Relaxed structures: P4/nmm BiOCl(001) on Pnma CaTiO3(010)

2 cells of BiOCl(001) on 1 of CaTiO3(010), with [1-10] along [001]; the film is strained by −1.1% and −2.6% in the plane and +2.9% along its normal. The learned potential PET-MAD placed the film on the substrate, for up to three pairs of terminations. DFT then relaxed up to 6 Å on each side of the interface, with the rest of the substrate held and the rest of the film rigid, and the same atoms of each slab alone.

The interface (12 Bi, 10 Ca, 12 Cl, 42 O and 10 Ti atoms), relaxed in r2SCAN+rVV10:
86
Lattice="5.3625 0 0 0 5.4441 0 0 0 53.76" pbc="T T F"
O 3.849 1.16 6.673
O 4.197 3.883 6.67
Ti 5.262 0.09 7.028
Ti 2.783 2.813 7.029
O 1.206 1.425 7.194
O 1.479 4.148 7.196
Ca 2.592 0.178 8.697
Ca 0.092 2.899 8.698
O 3.115 2.633 8.834
O 4.931 5.353 8.834
O 1.131 1.59 10.41
O 1.552 4.312 10.411
Ti 2.668 2.653 10.749
Ti 0.013 5.375 10.751
O 3.813 1.172 11.053
O 4.233 3.894 11.053
O 0.408 0.099 12.62
Ca 5.319 2.497 12.62
O 2.273 2.821 12.62
Ca 2.725 5.219 12.62
O 3.803 1.143 14.221
O 4.24 3.865 14.221
Ti 0 0 14.525
Ti 2.681 2.722 14.525
O 1.122 1.579 14.829
O 1.559 4.302 14.829
Ca 2.637 0.225 16.43
O 3.089 2.623 16.43
Ca 0.044 2.947 16.43
O 4.954 5.345 16.43
O 1.122 1.579 18.031
O 1.559 4.302 18.031
Ti 0 0 18.335
Ti 2.681 2.722 18.335
O 3.803 1.143 18.639
O 4.24 3.865 18.639
O 0.396 0.095 20.229
Ca 5.332 2.499 20.202
O 2.286 2.817 20.229
Ca 2.712 5.221 20.202
O 3.781 1.101 21.874
O 4.263 3.824 21.874
Ti 0.004 0.054 22.189
Ti 2.679 2.775 22.189
O 1.094 1.602 22.408
O 1.588 4.324 22.408
Ca 2.762 0.257 23.824
Ca 5.282 2.979 23.824
O 3.009 2.589 24.052
O 5.035 5.311 24.052
Cl 0.033 2.502 26.646
Cl 2.656 5.224 26.647
Bi 2.687 2.499 27.99
Bi 0.003 5.221 27.989
O 1.344 1.141 29.262
O 4.027 1.141 29.266
O 1.345 3.863 29.262
O 4.026 3.862 29.265
Bi 0.004 2.5 30.547
Bi 2.686 5.222 30.546
Cl 2.686 2.502 31.904
Cl 0.004 5.224 31.904
Cl 0.004 2.504 34.16
Cl 2.685 5.226 34.16
Bi 2.682 2.503 35.529
Bi 0.001 5.225 35.529
O 1.342 1.14 36.813
O 4.022 1.141 36.815
O 1.341 3.863 36.815
O 4.023 3.862 36.813
Bi 0.005 2.503 38.099
Bi 2.686 5.225 38.099
Cl 2.686 2.502 39.468
Cl 0.004 5.224 39.468
Cl 0.004 2.504 41.724
Cl 2.685 5.226 41.724
Bi 2.679 2.508 43.096
Bi 5.361 5.23 43.096
O 1.339 1.143 44.371
O 4.021 1.144 44.373
O 1.34 3.866 44.373
O 4.02 3.865 44.371
Bi 0 2.505 45.651
Bi 2.681 5.227 45.651
Cl 2.68 2.506 47.061
Cl 5.361 5.227 47.061

The strained slab of P4/nmm BiOCl(001) alone (12 Bi, 12 Cl and 12 O atoms), relaxed in r2SCAN+rVV10:
36
Lattice="5.3625 0 0 0 5.4441 0 0 0 33.6" pbc="T T F"
Cl 0.007 2.487 6.553
Cl 2.689 5.21 6.551
Bi 2.688 2.488 7.961
Bi 0.007 5.209 7.961
O 1.346 1.127 9.242
O 4.027 1.126 9.242
O 1.345 3.848 9.242
O 4.027 3.849 9.241
Bi 0.004 2.49 10.518
Bi 2.686 5.212 10.518
Cl 2.69 2.486 11.892
Cl 0.009 5.208 11.892
Cl 0.008 2.487 14.148
Cl 2.689 5.21 14.148
Bi 2.686 2.487 15.517
Bi 0.005 5.209 15.517
O 1.346 1.124 16.801
O 4.027 1.125 16.803
O 1.345 3.847 16.803
O 4.027 3.846 16.801
Bi 0.009 2.487 18.087
Bi 2.69 5.209 18.087
Cl 2.69 2.486 19.455
Cl 0.009 5.208 19.455
Cl 0.008 2.487 21.712
Cl 2.689 5.21 21.712
Bi 2.684 2.492 23.084
Bi 0.002 5.214 23.084
O 1.343 1.127 24.359
O 4.025 1.128 24.361
O 1.344 3.85 24.361
O 4.024 3.849 24.359
Bi 0.004 2.489 25.64
Bi 2.685 5.211 25.64
Cl 2.684 2.489 27.049
Cl 0.003 5.211 27.049

The interface (12 Bi, 10 Ca, 12 Cl, 42 O and 10 Ti atoms), relaxed in r2SCAN+rVV10:
86
Lattice="5.3625 0 0 0 5.4441 0 0 0 53.76" pbc="T T F"
O 3.027 2.587 6.804
O 5.021 5.307 6.803
Ca 2.774 0.259 7.013
Ca 5.277 2.984 7.014
O 1.096 1.595 8.42
O 1.587 4.319 8.42
Ti 0.003 0.055 8.655
Ti 2.682 2.776 8.655
O 3.775 1.091 8.968
O 4.27 3.814 8.967
O 0.396 0.098 10.615
Ca 5.337 2.506 10.64
O 2.286 2.821 10.615
Ca 2.708 5.226 10.641
O 3.803 1.143 12.198
O 4.24 3.865 12.198
Ti 0 0 12.502
Ti 2.681 2.722 12.502
O 1.122 1.579 12.806
O 1.559 4.302 12.806
Ca 2.637 0.225 14.407
O 3.089 2.623 14.407
Ca 0.044 2.947 14.407
O 4.954 5.345 14.407
O 1.122 1.579 16.008
O 1.559 4.302 16.008
Ti 0 0 16.312
Ti 2.681 2.722 16.312
O 3.803 1.143 16.616
O 4.24 3.865 16.616
O 0.408 0.099 18.217
Ca 5.319 2.497 18.217
O 2.273 2.821 18.217
Ca 2.725 5.219 18.217
O 3.81 1.173 19.785
O 4.231 3.896 19.785
Ti 2.671 2.657 20.096
Ti 0.014 5.38 20.096
O 1.125 1.595 20.432
O 1.553 4.317 20.432
O 3.108 2.633 22.013
O 4.933 5.354 22.013
Ca 2.592 0.194 22.141
Ca 0.087 2.916 22.14
O 1.18 1.446 23.652
O 1.5 4.169 23.653
Ti 5.263 0.096 23.83
Ti 2.778 2.818 23.83
O 3.807 1.124 24.16
O 4.234 3.846 24.16
Cl 0.072 0.072 26.576
Cl 2.598 2.793 26.575
Bi 2.676 0.077 27.892
Bi 5.353 2.8 27.89
O 1.334 1.438 29.168
O 4.014 1.438 29.178
O 1.331 4.159 29.168
O 4.018 4.159 29.179
Bi 5.355 0.078 30.452
Bi 2.675 2.8 30.452
Cl 2.674 0.077 31.822
Cl 5.355 2.799 31.822
Cl 5.355 0.078 34.079
Cl 2.673 2.8 34.079
Bi 2.67 0.078 35.447
Bi 5.352 2.8 35.447
O 1.33 1.438 36.733
O 4.011 1.437 36.731
O 1.33 4.159 36.731
O 4.011 4.16 36.733
Bi 5.356 0.078 38.017
Bi 2.675 2.8 38.017
Cl 2.674 0.077 39.386
Cl 5.355 2.799 39.386
Cl 5.355 0.078 41.642
Cl 2.673 2.8 41.642
Bi 2.668 0.082 43.014
Bi 5.349 2.804 43.014
O 1.328 1.441 44.291
O 4.009 1.44 44.289
O 1.327 4.162 44.289
O 4.01 4.163 44.291
Bi 5.351 0.08 45.57
Bi 2.669 2.802 45.57
Cl 2.668 0.08 46.979
Cl 5.35 2.802 46.979
